Relaxed point defects in AsP6B7 (C2)

Each is one defect in a periodic cell, named by the atoms that it adds and removes. Nearby atoms may have rearranged, and its site needn't be the most stable one. Unless it was free, the lattice is the bulk crystal's, which may come from another functional.

One interstitial H atom (As6B42HP36, charge +1), loosely relaxed in r2SCAN:
85
Lattice="-10.2189 0 -0.0004 -4.0879 6.8558 -7.1565 -4.0879 -6.8558 -7.1565" pbc="T T T"
P -11.231 -0.007 -13.292
B -12.755 -1.105 -12.73
B -7.67 1.171 -12.708
P -14.305 -0.011 -12.257
B -15.832 -1.151 -11.768
B -10.723 1.135 -11.764
P -12.245 -2.284 -11.253
P -7.133 -0.006 -11.242
P -12.243 2.285 -11.246
B -8.684 -1.126 -10.739
B -13.785 1.155 -10.746
P -15.33 -2.285 -10.245
P -10.219 0 -10.24
P -15.313 2.269 -10.206
B -6.64 -3.432 -9.72
B -11.75 -1.152 -9.718
B -6.643 1.133 -9.715
B -11.746 3.419 -9.719
P -13.288 -4.581 -9.292
P -8.161 -2.288 -9.235
P -13.271 -0.009 -9.235
P -8.161 2.278 -9.231
P -13.264 4.566 -9.23
B -9.716 -3.388 -8.759
B -14.826 -1.108 -8.756
B -9.719 1.18 -8.755
B -14.819 3.474 -8.734
P -6.135 -4.574 -8.197
P -11.236 -2.304 -8.197
P -6.126 -0.014 -8.194
P -11.238 2.274 -8.201
P -6.127 4.565 -8.19
B -12.75 -3.496 -7.775
B -7.617 -5.765 -7.693
B -7.613 -1.201 -7.702
B -12.721 1.085 -7.704
B -7.608 3.37 -7.699
B -12.715 5.649 -7.701
As -9.2 -4.566 -7.166
As -14.304 -2.297 -7.164
As -9.19 -0.007 -7.168
As -14.295 2.279 -7.154
As -9.188 4.563 -7.169
B -10.757 -5.82 -6.665
B -5.672 -3.484 -6.628
B -10.78 -1.201 -6.616
B -5.665 1.086 -6.628
B -10.777 3.372 -6.637
B -5.67 5.659 -6.618
P -12.328 -4.759 -6.363
P -7.142 -2.295 -6.138
P -12.249 -0.007 -6.138
P -7.138 2.274 -6.139
P -12.247 4.558 -6.138
H -11.67 -3.651 -5.627
B -8.672 -3.388 -5.558
B -3.553 -1.102 -5.574
B -8.668 1.183 -5.576
B -3.557 3.47 -5.567
P -5.115 -4.568 -5.099
P -10.164 -2.224 -5.056
P -5.105 -0.004 -5.101
P -10.218 2.283 -5.115
P -5.104 4.568 -5.095
B -6.631 -1.15 -4.613
B -11.744 1.143 -4.614
B -6.634 3.424 -4.613
B -11.682 -3.274 -4.387
P -3.075 -2.247 -4.061
P -8.141 0.015 -4.096
P -3.048 2.289 -4.092
B -4.592 -3.419 -3.58
B -9.677 -1.086 -3.551
B -4.591 1.16 -3.586
B -9.711 3.45 -3.614
P -6.129 -2.29 -3.092
P -11.242 0.014 -3.085
P -6.127 2.29 -3.089
B -7.652 1.141 -2.575
B -2.551 -1.127 -2.538
P -4.077 0.008 -2.072
B -5.616 -1.118 -1.612
B -10.748 1.192 -1.607
P -7.141 -0.04 -1.078
As -10.215 -0.014 -0.033

One interstitial H atom (As13B91HP78, charge -1), relaxed in r2SCAN:
183
Lattice="10.2189 9.1411 0.0004 11.2405 -4.5705 -7.1559 -4.0879 11.4264 -7.1565" pbc="T T T"
B 15.791 14.799 -13.774
P 9.201 9.133 -13.283
P 14.309 11.418 -13.28
B 7.675 8.039 -12.727
B 12.785 10.326 -12.72
B 12.785 14.897 -12.72
P 11.234 6.856 -12.243
P 6.125 9.142 -12.244
P 11.233 11.427 -12.243
P 16.343 13.713 -12.241
B 9.708 5.712 -11.758
B 4.6 7.996 -11.759
B 9.709 10.282 -11.759
B 14.817 12.566 -11.757
P 8.181 6.865 -11.239
P 3.074 9.147 -11.238
P 13.293 9.147 -11.236
P 8.183 11.433 -11.236
P 18.4 11.435 -11.235
P 13.291 13.718 -11.235
B 11.75 3.448 -10.735
B 6.644 5.733 -10.734
B 11.752 8.018 -10.735
B 6.645 10.3 -10.734
B 16.861 10.304 -10.734
B 11.752 12.59 -10.734
B 11.753 17.16 -10.735
P 10.211 4.577 -10.231
P 5.102 6.862 -10.229
P 15.323 6.859 -10.231
P 10.212 9.147 -10.23
P 5.103 11.432 -10.231
P 15.321 11.432 -10.229
P 10.211 13.718 -10.23
B 8.686 3.428 -9.709
B 13.794 5.711 -9.71
B 8.685 7.996 -9.714
B 18.904 7.998 -9.708
B 3.578 10.282 -9.711
B 13.794 10.282 -9.709
B 8.688 12.566 -9.707
B 13.795 14.853 -9.709
B 8.687 17.136 -9.709
P 12.27 2.288 -9.224
P 7.159 4.573 -9.22
P 12.269 6.857 -9.224
P 7.162 9.144 -9.219
P 17.38 9.142 -9.222
P 2.051 11.428 -9.225
P 12.268 11.429 -9.224
P 7.161 13.713 -9.225
P 12.268 15.998 -9.224
B 10.719 5.753 -8.751
B 5.612 8.041 -8.751
B 10.72 10.329 -8.75
B 10.719 1.187 -8.75
B 5.608 3.472 -8.748
B 15.824 3.472 -8.748
B 15.831 8.041 -8.749
B 0.501 10.328 -8.749
B 5.611 12.61 -8.747
B 10.72 14.898 -8.747
P 9.194 2.277 -8.186
P 4.081 4.561 -8.185
P 14.301 4.563 -8.185
P 9.197 6.849 -8.193
P 19.417 6.843 -8.191
P 4.085 9.133 -8.187
P 14.305 9.13 -8.186
P -1.025 11.42 -8.187
P 9.192 11.416 -8.184
P 4.084 13.704 -8.187
P 9.193 15.989 -8.187
B 12.827 -1.198 -7.698
B 7.715 1.09 -7.692
B 12.82 3.377 -7.692
B 7.718 5.661 -7.69
B 17.936 5.662 -7.69
B 2.607 7.944 -7.692
B 12.828 7.944 -7.692
B 7.721 10.224 -7.684
B 2.607 12.515 -7.692
B 12.824 12.513 -7.691
B 7.715 14.8 -7.692
B 7.716 19.371 -7.691
As 11.242 -0.005 -7.157
As 6.128 2.282 -7.154
As 16.348 2.282 -7.155
As 6.125 6.851 -7.157
As 16.352 6.853 -7.155
As 1.022 9.137 -7.156
As 11.243 9.137 -7.161
As 6.136 11.42 -7.155
As 1.023 13.71 -7.158
As 11.24 13.707 -7.156
As 6.129 15.996 -7.158
As 11.24 4.573 -7.15
B 9.658 -1.199 -6.624
B 14.766 1.089 -6.62
B 9.658 3.373 -6.624
B 4.547 5.656 -6.62
B 14.766 5.662 -6.619
B -0.562 7.945 -6.621
B 9.668 7.944 -6.642
B 4.548 10.232 -6.621
B 14.766 10.227 -6.62
B -0.559 12.516 -6.621
B 9.658 12.517 -6.621
B 4.547 14.8 -6.62
P 8.181 -0.009 -6.126
P 13.288 2.28 -6.125
P 8.179 4.556 -6.123
P 18.399 4.563 -6.124
P 3.068 6.847 -6.124
P 13.285 6.847 -6.123
P -2.041 9.136 -6.125
P 8.188 9.111 -6.095
P 3.07 11.419 -6.127
P 13.286 11.415 -6.122
P 8.178 13.706 -6.124
B 6.657 -1.099 -5.565
B 11.764 1.186 -5.565
B 6.651 3.47 -5.566
B 1.543 5.755 -5.564
B 11.756 5.764 -5.561
B 6.632 8.041 -5.574
B 1.546 10.327 -5.565
B 11.76 10.325 -5.563
B 6.651 12.614 -5.565
B 6.654 17.183 -5.565
P 5.105 -0.002 -5.088
P 10.212 2.287 -5.088
P 5.105 4.574 -5.082
P 15.32 4.57 -5.086
P -0.008 6.857 -5.087
P 10.182 6.88 -5.075
P 5.096 9.14 -5.09
P 10.211 11.434 -5.086
P 5.102 13.713 -5.088
B 8.688 1.141 -4.603
B 3.58 3.427 -4.605
B 13.794 3.428 -4.599
B 8.688 5.686 -4.603
B 3.575 7.997 -4.601
H 8.69 7.996 -4.559
B 13.8 7.997 -4.603
B 8.685 10.31 -4.602
B 3.578 12.566 -4.602
B 8.686 14.853 -4.601
P 7.16 2.292 -4.081
P 2.052 4.577 -4.079
P 12.268 4.582 -4.083
P 7.193 6.888 -4.089
P 2.05 9.146 -4.08
P 12.279 9.148 -4.076
P 7.161 11.441 -4.08
B 5.621 1.163 -3.58
B 10.732 3.447 -3.578
B 0.514 3.45 -3.58
B 5.628 5.738 -3.58
B 10.758 8.019 -3.567
B 5.623 10.301 -3.579
P 4.082 2.294 -3.073
P -1.029 4.576 -3.074
P 9.189 4.57 -3.075
P 4.085 6.861 -3.075
P 14.3 6.861 -3.074
P 9.173 9.117 -3.115
B 2.558 1.146 -2.554
B 7.663 3.424 -2.552
B 2.557 5.717 -2.555
B 7.646 7.996 -2.526
P 1.024 2.283 -2.07
P 6.139 4.575 -2.072
P 11.254 6.858 -2.065
P 6.133 9.142 -2.059
B 4.592 3.476 -1.593
B 9.696 5.759 -1.595
B 9.694 10.32 -1.608
P 3.063 4.564 -1.032
P 8.165 6.848 -1.023
B 6.693 5.655 -0.534
As 10.215 9.14 -0.008

One interstitial H atom (As13B91HP78, atomic moments summing to 0.5 μB), relaxed in r2SCAN:
183
Lattice="10.2189 9.1411 0.0004 11.2405 -4.5705 -7.1559 -4.0879 11.4264 -7.1565" pbc="T T T"
B 15.762 14.77 -13.787
P 9.08 8.852 -13.642
P 14.303 11.421 -13.278
B 7.632 7.988 -12.748
B 12.774 10.336 -12.703
B 12.787 14.899 -12.719
H 9.557 9.844 -12.511
P 11.226 6.861 -12.248
P 6.133 9.144 -12.248
P 11.275 11.496 -12.185
P 16.343 13.712 -12.242
B 9.708 5.712 -11.762
B 4.607 7.999 -11.76
B 14.819 12.572 -11.751
B 9.799 10.502 -11.479
P 8.187 6.867 -11.242
P 3.078 9.148 -11.24
P 13.291 9.154 -11.23
P 18.403 11.435 -11.234
P 8.177 11.491 -11.179
P 13.315 13.748 -11.22
B 11.754 3.45 -10.732
B 6.647 5.739 -10.734
B 11.747 8.034 -10.738
B 6.657 10.309 -10.732
B 16.863 10.306 -10.733
B 11.792 12.642 -10.702
B 11.758 17.154 -10.744
P 10.211 4.578 -10.232
P 5.114 6.875 -10.225
P 15.32 6.864 -10.23
P 10.233 9.171 -10.167
P 5.108 11.435 -10.231
P 15.325 11.435 -10.227
P 10.216 13.739 -10.217
B 8.689 3.427 -9.709
B 13.793 5.716 -9.711
B 8.689 8.012 -9.715
B 18.905 7.997 -9.712
B 3.583 10.285 -9.711
B 13.799 10.289 -9.704
B 8.676 12.611 -9.67
B 13.813 14.874 -9.7
B 8.687 17.134 -9.715
P 12.271 2.285 -9.22
P 7.164 4.574 -9.224
P 12.265 6.863 -9.228
P 17.38 9.143 -9.224
P 7.164 9.151 -9.22
P 2.052 11.425 -9.229
P 12.282 11.441 -9.208
P 7.152 13.737 -9.202
P 12.276 16.008 -9.222
B 10.718 5.76 -8.752
B 0.513 10.297 -8.781
B 10.724 1.181 -8.746
B 5.613 3.476 -8.747
B 15.825 3.469 -8.747
B 15.83 8.044 -8.749
B 5.617 8.053 -8.746
B 10.737 10.341 -8.699
B 5.609 12.618 -8.744
B 10.725 14.911 -8.739
P 9.196 2.274 -8.186
P 4.091 4.572 -8.182
P 14.301 4.564 -8.188
P 19.409 6.845 -8.19
P 9.194 6.855 -8.19
P 4.088 9.141 -8.183
P 14.305 9.136 -8.185
P -1.01 11.371 -8.236
P 9.192 11.432 -8.172
P 4.078 13.706 -8.185
P 9.194 15.996 -8.182
B 12.798 -1.212 -7.781
B 7.717 1.089 -7.692
B 12.827 3.374 -7.69
B 7.718 5.664 -7.694
B 17.933 5.658 -7.694
B 12.826 7.947 -7.694
B 2.612 7.951 -7.69
B 7.718 10.237 -7.688
B 2.599 12.518 -7.691
B 12.834 12.524 -7.683
B 7.711 14.817 -7.678
B 7.715 19.354 -7.703
As 11.249 -0.013 -7.152
As 6.132 2.283 -7.157
As 16.349 2.276 -7.154
As 11.24 4.568 -7.158
As 6.134 6.857 -7.155
As 16.35 6.853 -7.157
As 1.024 9.141 -7.159
As 6.131 11.428 -7.153
As 1.008 13.713 -7.15
As 11.249 9.142 -7.131
As 11.245 13.715 -7.149
As 6.126 16.001 -7.149
B -0.538 12.444 -6.686
B 9.662 -1.199 -6.625
B 14.763 1.084 -6.603
B 9.66 3.372 -6.62
B 4.552 5.665 -6.618
B 14.767 5.659 -6.624
B -0.558 7.949 -6.619
B 9.658 7.947 -6.619
B 4.548 10.236 -6.616
B 14.769 10.231 -6.619
B 9.658 12.522 -6.62
B 4.544 14.803 -6.617
P 8.182 -0.01 -6.127
P 13.29 2.28 -6.12
P 8.18 4.562 -6.128
P 18.398 4.56 -6.128
P 13.288 6.847 -6.129
P 3.073 6.853 -6.123
P -2.041 9.131 -6.126
P 8.177 9.134 -6.124
P 3.067 11.425 -6.122
P 13.292 11.422 -6.12
P 8.179 13.71 -6.121
B 6.656 -1.101 -5.566
B 11.775 1.184 -5.558
B 6.655 3.471 -5.567
B 1.549 5.763 -5.562
B 11.763 5.755 -5.567
B 6.653 8.042 -5.564
B 1.543 10.332 -5.565
B 11.769 10.329 -5.557
B 6.655 12.616 -5.563
B 6.652 17.185 -5.561
P 5.104 -0.001 -5.089
P 10.215 2.281 -5.086
P 5.104 4.572 -5.087
P 15.325 4.571 -5.091
P -0.005 6.861 -5.084
P 10.209 6.852 -5.089
P 5.102 9.144 -5.085
P 10.207 11.427 -5.101
P 5.103 13.715 -5.085
B 8.69 1.138 -4.604
B 3.58 3.428 -4.603
B 13.799 3.431 -4.6
B 8.685 5.708 -4.604
B 3.578 8 -4.6
B 13.798 7.993 -4.61
B 8.685 10.281 -4.607
B 3.576 12.573 -4.6
B 8.689 14.856 -4.6
P 7.162 2.288 -4.085
P 2.051 4.577 -4.083
P 12.269 4.576 -4.082
P 7.158 6.859 -4.082
P 12.27 9.142 -4.086
P 2.05 9.151 -4.081
P 7.161 11.433 -4.081
B 5.622 1.16 -3.581
B 0.501 3.448 -3.615
B 10.73 3.448 -3.577
B 5.619 5.731 -3.579
B 10.729 8.014 -3.584
B 5.621 10.306 -3.577
P 4.08 2.287 -3.08
P -1.029 4.576 -3.077
P 9.186 4.573 -3.077
P 14.306 6.846 -3.092
P 4.079 6.86 -3.073
P 9.184 9.14 -3.083
B 2.558 1.13 -2.573
B 7.661 3.422 -2.558
B 7.658 7.992 -2.558
B 2.555 5.708 -2.549
P 1.009 2.277 -2.131
P 6.132 4.563 -2.071
P 11.244 6.848 -2.075
P 6.136 9.14 -2.069
B 4.584 3.463 -1.595
B 9.692 5.75 -1.596
B 9.686 10.321 -1.609
P 3.062 4.552 -1.023
P 8.157 6.831 -1.04
B 6.684 5.647 -0.542
As 10.183 9.094 -0.03
